Relaxed structures from a DFT study of In on Si's site at the 90° Shockley partial in Si (Fd-3m)

They can include metastable forms and reference structures, such as a clean host or a free molecule. Learned potentials proposed many of the starting structures, and made any amorphous part.

The defect in the dipole's cell (InSi575, charge -1), relaxed in r2SCAN:
576
Lattice="18.8602 -18.9094 0.0129 21.0645 18.9094 -0.0214 0 0 15.3992" pbc="T T T"
Si 19.645 -16.148 0.019
Si 21.831 -15.346 0.019
Si 15.074 -12.995 0.01
Si 21.739 -12.989 0.013
Si 17.294 -12.199 0.016
Si 23.923 -12.16 0.013
Si 10.547 -9.877 0.013
Si 17.266 -9.833 0.012
Si 23.899 -9.819 0.009
Si 19.49 -9.049 0.012
Si 19.523 -6.688 0.012
Si 26.128 -6.7 0.002
Si 8.258 -5.885 0.009
Si 15.07 -5.896 0.005
Si 21.75 -5.898 0.009
Si 28.339 -5.936 0.025
Si 28.386 -3.593 0.033
Si 15.168 -3.531 0.004
Si 21.857 -3.539 0.01
Si 3.679 -2.755 0.02
Si 17.443 -2.756 0.005
Si 24.091 -2.747 0.002
Si 17.738 -0.407 0.014
Si 1.083 0.398 0.031
Si 19.977 0.397 -0.005
Si 20.252 2.748 0.006
Si 26.967 2.712 0.002
Si 34.055 2.711 0.008
Si 7.339 2.791 0.001
Si 13.74 2.892 0.017
Si 22.499 3.544 0.006
Si 36.252 3.546 0.02
Si 15.949 3.602 0.007
Si 29.333 5.846 0.044
Si 16.013 5.937 0.011
Si 22.613 5.903 0.004
Si 31.602 6.628 -0.012
Si 18.224 6.707 0.004
Si 24.857 6.68 0.006
Si 24.89 9.047 0.003
Si 11.643 9.06 -0.007
Si 18.248 9.052 0.007
Si 13.85 9.82 0.027
Si 20.455 9.848 -0.001
Si 27.125 9.832 0.013
Si 20.422 12.204 -0.002
Si 27.1 12.207 0
Si 16.028 12.924 -0.004
Si 22.63 12.996 -0.005
Si 22.536 15.355 -0.007
Si 18.109 16.131 -0.007
Si 3.348 -0.396 0.081
Si 7.629 0.428 0.071
Si 13.829 12.151 0.061
Si 30.605 -2.897 0.181
Si 29.216 3.48 0.154
Si 13.347 0.61 0.263
Si 31.146 -0.669 0.686
Si 11.133 0.615 1.254
Si 33.35 -0.626 1.67
Si 11.719 -3.425 1.805
Si 10.576 2.866 1.759
Si 16.348 -16.144 1.95
Si 18.426 -12.986 1.938
Si 25.024 -12.958 1.923
Si 13.894 -12.258 1.933
Si 20.632 -12.195 1.937
Si 13.892 -9.865 1.927
Si 20.6 -9.839 1.933
Si 27.187 -9.819 1.908
Si 16.132 -9.063 1.938
Si 29.405 -9.097 1.929
Si 9.429 -9.043 1.939
Si 22.808 -9.039 1.935
Si 29.403 -6.779 1.936
Si 16.167 -6.687 1.94
Si 22.838 -6.689 1.933
Si 9.435 -6.639 1.929
Si 18.414 -5.907 1.938
Si 25.053 -5.906 1.927
Si 11.686 -5.824 1.868
Si 25.145 -3.554 1.929
Si 4.832 -3.531 1.948
Si 18.519 -3.544 1.941
Si 33.757 -2.915 1.933
Si 20.77 -2.751 1.931
Si 14.056 -2.702 1.908
Si 21.044 -0.4 1.915
Si 27.616 -0.426 1.883
Si 23.313 0.392 1.867
Si 37.716 0.402 1.918
Si 23.585 2.744 1.935
Si 4.078 2.763 1.934
Si 16.961 2.753 1.937
Si 32.723 3.379 1.907
Si 19.185 3.544 1.934
Si 25.863 3.494 1.934
Si 6.228 3.609 1.905
Si 12.708 3.728 1.921
Si 32.717 5.795 1.912
Si 19.293 5.899 1.93
Si 25.979 5.873 1.924
Si 12.733 6.035 1.932
Si 14.948 6.735 1.936
Si 21.517 6.697 1.928
Si 8.342 6.768 1.863
Si 28.256 9.05 1.949
Si 14.954 9.062 1.948
Si 21.553 9.057 1.927
Si 17.154 9.84 1.933
Si 23.778 9.848 1.925
Si 17.121 12.18 1.934
Si 23.753 12.213 1.924
Si 19.31 12.987 1.925
Si 25.977 13.012 1.926
Si 19.214 15.337 1.918
Si 21.398 16.144 1.918
Si 21.085 18.503 1.929
Si 18.541 -15.342 1.951
Si 31.603 -6.035 2.034
Si 27.361 -2.783 1.958
Si 7.057 -2.705 1.956
Si 14.528 -0.375 2.01
Si 4.48 0.416 2
Si 16.745 0.399 1.962
Si 30.356 2.659 2.042
Si 28.238 6.661 1.968
Si 31.587 -3.718 2.106
Si 6.792 -0.339 2.106
Si 29.816 0.34 2.312
Si 11.232 -0.343 3.462
Si 34.254 0.331 3.681
Si 9.469 3.684 3.695
Si 26.091 -9.067 3.84
Si 12.774 -9.035 3.844
Si 12.791 -6.635 3.823
Si 24.078 -2.757 3.849
Si 10.658 -2.649 3.753
Si 24.296 -0.402 3.825
Si 36.568 -0.417 3.787
Si 1.106 0.407 3.848
Si 26.515 0.371 3.776
Si 33.978 2.701 3.813
Si 13.679 2.78 3.827
Si 36.208 3.527 3.831
Si 22.621 5.906 3.85
Si 9.45 6.008 3.765
Si 31.605 6.628 3.848
Si 24.868 6.688 3.844
Si 24.905 9.065 3.847
Si 20.413 12.194 3.85
Si 22.619 12.988 3.846
Si 22.519 15.344 3.842
Si 18.11 16.144 3.841
Si 19.658 -16.143 3.874
Si 21.841 -15.339 3.873
Si 15.062 -13.014 3.854
Si 21.737 -12.989 3.863
Si 17.286 -12.215 3.86
Si 23.928 -12.191 3.858
Si 10.544 -9.876 3.86
Si 17.262 -9.85 3.858
Si 23.892 -9.848 3.856
Si 19.487 -9.06 3.858
Si 19.522 -6.7 3.857
Si 26.096 -6.739 3.852
Si 28.312 -6.038 3.856
Si 15.053 -5.872 3.863
Si 21.747 -5.903 3.856
Si 8.321 -5.803 3.863
Si 28.335 -3.731 3.865
Si 34.822 -3.62 3.886
Si 15.127 -3.495 3.869
Si 21.851 -3.548 3.853
Si 8.31 -3.388 3.853
Si 3.654 -2.761 3.864
Si 17.42 -2.745 3.867
Si 3.337 -0.402 3.871
Si 17.72 -0.396 3.923
Si 13.428 0.423 3.901
Si 19.991 0.394 3.874
Si 20.253 2.747 3.861
Si 26.977 2.702 3.874
Si 7.297 2.894 3.856
Si 22.496 3.542 3.855
Si 15.893 3.55 3.856
Si 29.349 5.82 3.91
Si 15.989 5.902 3.86
Si 18.204 6.684 3.854
Si 11.642 6.772 3.854
Si 18.237 9.033 3.854
Si 11.639 9.091 3.861
Si 13.86 9.805 3.885
Si 20.443 9.839 3.852
Si 27.142 9.877 3.86
Si 13.848 12.123 3.922
Si 27.141 12.264 3.85
Si 16.023 12.948 3.868
Si 30.471 -2.872 4.027
Si 29.324 3.416 3.991
Si 7.704 0.603 4.123
Si 29.911 -0.617 4.525
Si 9.907 0.607 5.124
Si 27.697 -0.612 5.524
Si 10.443 2.851 5.628
Si 11.709 -3.437 5.738
Si 33.415 -0.43 5.718
Si 37.697 0.396 5.706
Si 8.358 6.751 5.715
Si 21.103 18.512 5.744
Si 16.297 -16.154 5.784
Si 18.507 -15.356 5.791
Si 18.413 -12.997 5.788
Si 25.025 -12.942 5.796
Si 13.938 -12.212 5.781
Si 20.622 -12.206 5.788
Si 20.588 -9.851 5.786
Si 13.913 -9.835 5.768
Si 27.196 -9.826 5.761
Si 22.796 -9.058 5.78
Si 29.401 -9.064 5.796
Si 9.427 -9.05 5.787
Si 16.148 -9.05 5.78
Si 16.18 -6.683 5.777
Si 22.819 -6.711 5.782
Si 29.4 -6.742 5.805
Si 9.432 -6.648 5.784
Si 31.605 -6.003 5.848
Si 18.425 -5.906 5.781
Si 25.03 -5.94 5.777
Si 11.68 -5.834 5.762
Si 25.093 -3.605 5.779
Si 4.816 -3.542 5.78
Si 18.533 -3.548 5.78
Si 27.304 -2.894 5.77
Si 20.783 -2.751 5.78
Si 33.706 -2.795 5.786
Si 7.028 -2.707 5.77
Si 14.016 -2.698 5.818
Si 21.064 -0.402 5.791
Si 4.321 0.41 5.822
Si 16.584 0.403 5.846
Si 23.303 0.403 5.773
Si 16.939 2.746 5.785
Si 4.089 2.775 5.782
Si 23.589 2.754 5.78
Si 19.167 3.537 5.777
Si 25.865 3.526 5.778
Si 32.858 3.501 5.78
Si 6.243 3.633 5.8
Si 12.655 3.582 5.755
Si 12.701 5.927 5.764
Si 19.288 5.895 5.777
Si 25.968 5.895 5.777
Si 32.78 5.876 5.77
Si 14.915 6.688 5.788
Si 21.514 6.691 5.773
Si 28.227 6.666 5.805
Si 14.939 9.025 5.805
Si 21.551 9.051 5.774
Si 28.253 9.054 5.784
Si 17.145 9.811 5.78
Si 23.775 9.84 5.771
Si 17.123 12.153 5.778
Si 23.748 12.205 5.768
Si 19.306 12.988 5.773
Si 25.966 13.008 5.769
Si 19.216 15.345 5.769
Si 21.403 16.149 5.768
Si 31.58 -3.679 5.902
Si 6.528 -0.373 5.883
Si 14.262 -0.337 5.947
Si 30.63 2.678 5.883
Si 31.228 0.369 6.179
Si 9.814 -0.374 7.309
Si 26.781 0.332 7.544
Si 10.408 -2.681 7.596
Si 24.456 -0.408 7.641
Si 34.516 0.372 7.608
Si 9.465 3.676 7.588
Si 9.441 5.999 7.642
Si 19.653 -16.146 7.711
Si 21.838 -15.345 7.714
Si 15.07 -12.998 7.713
Si 21.741 -12.988 7.712
Si 17.292 -12.202 7.715
Si 23.925 -12.158 7.712
Si 10.547 -9.868 7.714
Si 17.262 -9.837 7.711
Si 23.901 -9.816 7.708
Si 12.783 -9.055 7.696
Si 19.488 -9.051 7.711
Si 26.108 -9.035 7.686
Si 12.813 -6.669 7.674
Si 19.521 -6.691 7.711
Si 26.13 -6.695 7.702
Si 8.258 -5.882 7.708
Si 15.069 -5.898 7.704
Si 21.749 -5.9 7.708
Si 28.343 -5.929 7.725
Si 28.389 -3.584 7.734
Si 34.808 -3.634 7.688
Si 8.185 -3.509 7.698
Si 15.168 -3.532 7.704
Si 21.856 -3.541 7.709
Si 3.679 -2.752 7.72
Si 17.441 -2.758 7.705
Si 24.091 -2.751 7.702
Si 17.736 -0.409 7.713
Si 36.726 -0.409 7.665
Si 1.085 0.399 7.729
Si 19.974 0.396 7.694
Si 20.24 2.746 7.7
Si 27.016 2.696 7.663
Si 34.01 2.708 7.718
Si 7.342 2.792 7.702
Si 13.738 2.892 7.718
Si 29.333 3.427 7.725
Si 22.482 3.546 7.694
Si 36.225 3.546 7.704
Si 15.946 3.601 7.71
Si 29.355 5.83 7.717
Si 16.013 5.935 7.712
Si 22.609 5.905 7.7
Si 31.607 6.638 7.697
Si 11.645 6.74 7.684
Si 18.222 6.706 7.704
Si 24.853 6.685 7.7
Si 11.644 9.062 7.693
Si 18.248 9.051 7.706
Si 24.887 9.052 7.698
Si 13.851 9.82 7.726
Si 20.454 9.849 7.699
Si 27.12 9.846 7.703
Si 20.422 12.205 7.697
Si 27.098 12.217 7.695
Si 16.022 12.939 7.691
Si 22.63 12.998 7.695
Si 22.537 15.356 7.693
Si 18.104 16.135 7.691
Si 3.349 -0.394 7.781
Si 7.631 0.429 7.771
Si 13.829 12.152 7.76
Si 30.603 -2.851 7.862
Si 13.346 0.61 7.964
Si 31.138 -0.604 8.372
Si 11.133 0.615 8.955
Si 33.345 -0.606 9.372
Si 11.719 -3.425 9.505
Si 10.576 2.866 9.461
Si 16.353 -16.142 9.627
Si 18.545 -15.341 9.634
Si 18.427 -12.985 9.636
Si 25.025 -12.957 9.623
Si 13.896 -12.256 9.638
Si 20.633 -12.194 9.635
Si 13.893 -9.863 9.629
Si 20.601 -9.838 9.632
Si 27.187 -9.818 9.608
Si 16.133 -9.062 9.638
Si 29.405 -9.095 9.628
Si 9.43 -9.041 9.64
Si 22.808 -9.039 9.634
Si 29.401 -6.775 9.636
Si 16.168 -6.686 9.64
Si 22.838 -6.689 9.632
Si 9.435 -6.637 9.628
Si 18.415 -5.906 9.637
Si 25.052 -5.906 9.627
Si 11.687 -5.823 9.567
Si 25.145 -3.554 9.629
Si 4.832 -3.532 9.649
Si 18.52 -3.543 9.64
Si 33.749 -2.899 9.634
Si 20.771 -2.751 9.631
Si 14.057 -2.702 9.608
Si 21.046 -0.4 9.613
Si 27.625 -0.427 9.591
Si 23.317 0.391 9.563
Si 37.715 0.403 9.615
Si 23.586 2.745 9.6
Si 4.078 2.763 9.633
Si 16.961 2.752 9.638
Si 32.726 3.385 9.64
Si 19.186 3.544 9.633
Si 25.862 3.499 9.588
Si 6.228 3.61 9.605
Si 12.708 3.729 9.623
Si 32.719 5.799 9.621
Si 19.294 5.899 9.629
Si 25.977 5.877 9.611
Si 12.733 6.035 9.632
Si 14.948 6.736 9.637
Si 21.517 6.697 9.627
Si 28.235 6.666 9.638
Si 8.342 6.769 9.563
Si 14.954 9.063 9.648
Si 21.554 9.057 9.626
Si 28.255 9.053 9.62
Si 17.154 9.841 9.629
Si 23.778 9.849 9.624
Si 17.121 12.181 9.625
Si 23.754 12.213 9.623
Si 19.31 12.988 9.623
Si 25.977 13.012 9.625
Si 19.213 15.338 9.615
Si 21.398 16.144 9.615
Si 21.084 18.503 9.625
Si 31.597 -6.018 9.721
Si 27.362 -2.783 9.661
Si 7.057 -2.705 9.656
Si 14.528 -0.375 9.71
Si 4.48 0.416 9.701
Si 16.746 0.399 9.661
Si 30.357 2.661 9.707
Si 31.577 -3.696 9.79
Si 6.792 -0.339 9.806
Si 29.819 0.346 10.041
Si 11.232 -0.343 11.163
Si 34.259 0.336 11.391
Si 9.467 3.684 11.395
Si 26.088 -9.07 11.54
Si 12.775 -9.031 11.545
Si 12.792 -6.632 11.523
Si 24.08 -2.753 11.549
Si 10.658 -2.65 11.453
Si 24.302 -0.399 11.523
Si 36.568 -0.418 11.484
Si 1.103 0.406 11.546
Si 26.518 0.381 11.474
Si 26.927 2.723 11.531
Si 34.037 2.713 11.514
Si 13.682 2.78 11.528
Si 22.513 3.541 11.542
Si 36.246 3.532 11.512
Si 22.624 5.905 11.545
Si 9.449 6.008 11.465
Si 24.87 6.686 11.54
Si 24.908 9.062 11.543
Si 20.413 12.194 11.548
Si 27.144 12.254 11.546
Si 22.62 12.987 11.546
Si 22.518 15.343 11.541
Si 18.112 16.144 11.538
Si 19.652 -16.144 11.567
Si 21.835 -15.341 11.57
Si 15.069 -13.008 11.557
Si 21.735 -12.99 11.562
Si 17.291 -12.21 11.559
Si 23.926 -12.193 11.557
Si 10.546 -9.88 11.561
Si 23.89 -9.851 11.556
Si 17.267 -9.845 11.558
Si 19.491 -9.057 11.557
Si 19.525 -6.697 11.557
Si 26.091 -6.744 11.552
Si 28.304 -6.044 11.558
Si 15.055 -5.869 11.563
Si 21.749 -5.901 11.556
Si 8.322 -5.805 11.563
Si 28.329 -3.739 11.567
Si 34.828 -3.632 11.574
Si 15.128 -3.493 11.569
Si 21.854 -3.546 11.552
Si 8.31 -3.39 11.553
Si 3.654 -2.764 11.564
Si 17.422 -2.743 11.566
Si 3.335 -0.404 11.57
Si 17.723 -0.394 11.622
Si 13.429 0.423 11.601
Si 19.995 0.396 11.572
Si 20.265 2.748 11.554
Si 7.294 2.893 11.557
Si 29.205 3.484 11.555
Si 15.897 3.551 11.558
Si 15.991 5.902 11.56
Si 29.323 5.85 11.576
Si 31.601 6.623 11.555
Si 18.206 6.685 11.553
Si 11.641 6.772 11.553
Si 18.238 9.034 11.551
Si 11.638 9.092 11.56
Si 13.856 9.813 11.58
Si 20.445 9.837 11.552
Si 27.148 9.863 11.552
Si 13.843 12.135 11.613
Si 16.025 12.941 11.558
Si 30.463 -2.886 11.718
Si 7.703 0.603 11.823
Si 29.94 -0.637 12.247
Si 9.906 0.607 12.824
Si 27.713 -0.593 13.225
Si 10.443 2.851 13.328
Si 11.709 -3.437 13.438
Si 33.453 -0.489 13.421
Si 37.697 0.394 13.407
Si 8.356 6.749 13.415
Si 21.102 18.511 13.443
Si 16.305 -16.154 13.485
Si 18.511 -15.357 13.491
Si 18.414 -12.996 13.488
Si 25.023 -12.943 13.496
Si 13.953 -12.175 13.48
Si 20.622 -12.206 13.488
Si 13.932 -9.809 13.468
Si 20.589 -9.849 13.486
Si 27.194 -9.828 13.461
Si 9.427 -9.053 13.487
Si 22.797 -9.056 13.48
Si 29.4 -9.066 13.496
Si 16.162 -9.032 13.48
Si 9.433 -6.651 13.484
Si 16.19 -6.67 13.477
Si 22.821 -6.709 13.482
Si 29.4 -6.744 13.504
Si 31.605 -6.001 13.547
Si 18.432 -5.897 13.481
Si 25.031 -5.937 13.477
Si 11.68 -5.834 13.462
Si 25.099 -3.599 13.48
Si 4.817 -3.549 13.48
Si 18.538 -3.541 13.479
Si 27.308 -2.88 13.47
Si 33.733 -2.834 13.486
Si 7.027 -2.709 13.47
Si 14.017 -2.697 13.518
Si 20.787 -2.747 13.479
Si 21.068 -0.398 13.49
Si 4.318 0.409 13.522
Si 16.587 0.405 13.545
Si 23.305 0.407 13.471
Si 16.95 2.747 13.485
Si 4.081 2.774 13.482
Si 23.592 2.758 13.479
Si 19.183 3.537 13.476
Si 25.862 3.531 13.476
Si 32.999 3.546 13.466
Si 6.236 3.631 13.5
Si 12.655 3.582 13.455
Si 12.701 5.927 13.463
Si 19.293 5.896 13.477
Si 25.965 5.897 13.477
Si 32.818 5.892 13.468
Si 14.914 6.692 13.485
Si 21.52 6.687 13.473
Si 28.223 6.662 13.505
Si 14.937 9.03 13.501
Si 21.554 9.048 13.473
Si 28.254 9.047 13.485
Si 17.146 9.81 13.477
Si 23.779 9.835 13.471
Si 17.124 12.15 13.474
Si 23.749 12.2 13.468
Si 19.306 12.986 13.472
Si 25.97 12.997 13.469
Si 19.217 15.343 13.467
Si 21.403 16.148 13.467
Si 31.586 -3.679 13.598
Si 6.526 -0.374 13.583
Si 14.265 -0.336 13.647
In 30.599 2.693 13.563
Si 31.302 0.246 13.909
Si 9.813 -0.374 15.008
Si 26.774 0.345 15.243
Si 10.407 -2.682 15.295
Si 24.455 -0.404 15.342
Si 34.522 0.363 15.306
Si 9.463 3.676 15.287
Si 9.44 5.998 15.341
Si 12.783 -9.054 15.394
Si 26.106 -9.038 15.386
Si 12.813 -6.669 15.374
Si 34.821 -3.657 15.393
Si 8.184 -3.511 15.397
Si 36.73 -0.413 15.37
Si 11.645 6.739 15.383
